Relaxed crystal structures

NiFe2SbO6 (P1), relaxed in r2SCAN+U:
{"group": "P1", "cell": {"a": 5.145, "b": 5.169, "c": 5.481, "alpha": 62.11, "beta": 89.2, "gamma": 60.25}, "sites": [["Ni", "1a", 0, 0, 0], ["Fe", "1a", 0.5164, 0.9643, 0.5393], ["Fe", "1a", 0.7864, 0.4234, 0.3825], ["Sb", "1a", 0.3061, 0.3908, 0.9154], ["O", "1a", 0.0844, 0.507, 0.1917], ["O", "1a", 0.1997, 0.8765, 0.7043], ["O", "1a", 0.4084, 0.8973, 0.189], ["O", "1a", 0.5918, 0.2225, 0.7046], ["O", "1a", 0.6918, 0.2138, 0.1996], ["O", "1a", 0.9336, 0.4842, 0.7053]]}

Mn3SbO6 (R3), relaxed in r2SCAN+U:
{"group": "R3", "cell": {"a": 5.258, "c": 14.354}, "sites": [["Mn", "3a", 0, 0, 0.36], ["Mn", "3a", 0, 0, 0.64], ["Mn", "3a", 0, 0, 0.1515], ["Sb", "3a", 0, 0, 0.8439], ["O", "9b", 0.322, 0.0209, 0.2435], ["O", "9b", 0.6971, 0.9813, 0.7522]]}

Mn3SbO6 (P1), relaxed in r2SCAN+U:
{"group": "P1", "cell": {"a": 5.789, "b": 5.638, "c": 5.646, "alpha": 55.29, "beta": 53.85, "gamma": 55.78}, "sites": [["Mn", "1a", 0.36, 0.36, 0.36], ["Mn", "1a", 0.6312, 0.6378, 0.6345], ["Mn", "1a", 0.1483, 0.1605, 0.147], ["Sb", "1a", 0.8383, 0.8459, 0.8415], ["O", "1a", 0.5824, 0.9571, 0.2137], ["O", "1a", 0.2103, 0.5607, 0.9372], ["O", "1a", 0.9531, 0.2223, 0.5484], ["O", "1a", 0.7564, 0.4655, 0.0279], ["O", "1a", 0.4462, 0.0514, 0.7728], ["O", "1a", 0.0503, 0.7875, 0.4268]]}

Fe2CrSbO6 (P1), relaxed in r2SCAN+U:
{"group": "P1", "cell": {"a": 5.164, "b": 5.171, "c": 5.534, "alpha": 116.25, "beta": 90.61, "gamma": 119.75}, "sites": [["Fe", "1a", 0, 0, 0], ["Fe", "1a", 0.2901, 0.5561, 0.8405], ["Cr", "1a", 0.8067, 0.5928, 0.3877], ["Sb", "1a", 0.4953, 0.9699, 0.4536], ["O", "1a", 0.0942, 0.7744, 0.187], ["O", "1a", 0.2102, 0.7866, 0.6598], ["O", "1a", 0.4259, 0.5044, 0.1836], ["O", "1a", 0.6017, 0.4489, 0.6542], ["O", "1a", 0.7091, 0.1143, 0.1895], ["O", "1a", 0.875, 0.0558, 0.6509]]}

Fe2VSbO6 (P1), relaxed in r2SCAN+U:
{"group": "P1", "cell": {"a": 5.168, "b": 5.206, "c": 5.545, "alpha": 116.45, "beta": 91.1, "gamma": 118.96}, "sites": [["Fe", "1a", 0, 0, 0], ["Fe", "1a", 0.2811, 0.5513, 0.8429], ["V", "1a", 0.7928, 0.5774, 0.3846], ["Sb", "1a", 0.4847, 0.9712, 0.4628], ["O", "1a", 0.0929, 0.7769, 0.1783], ["O", "1a", 0.1964, 0.7946, 0.6614], ["O", "1a", 0.4156, 0.5088, 0.1982], ["O", "1a", 0.5755, 0.4418, 0.6616], ["O", "1a", 0.7036, 0.1208, 0.206], ["O", "1a", 0.8635, 0.0615, 0.6699]]}
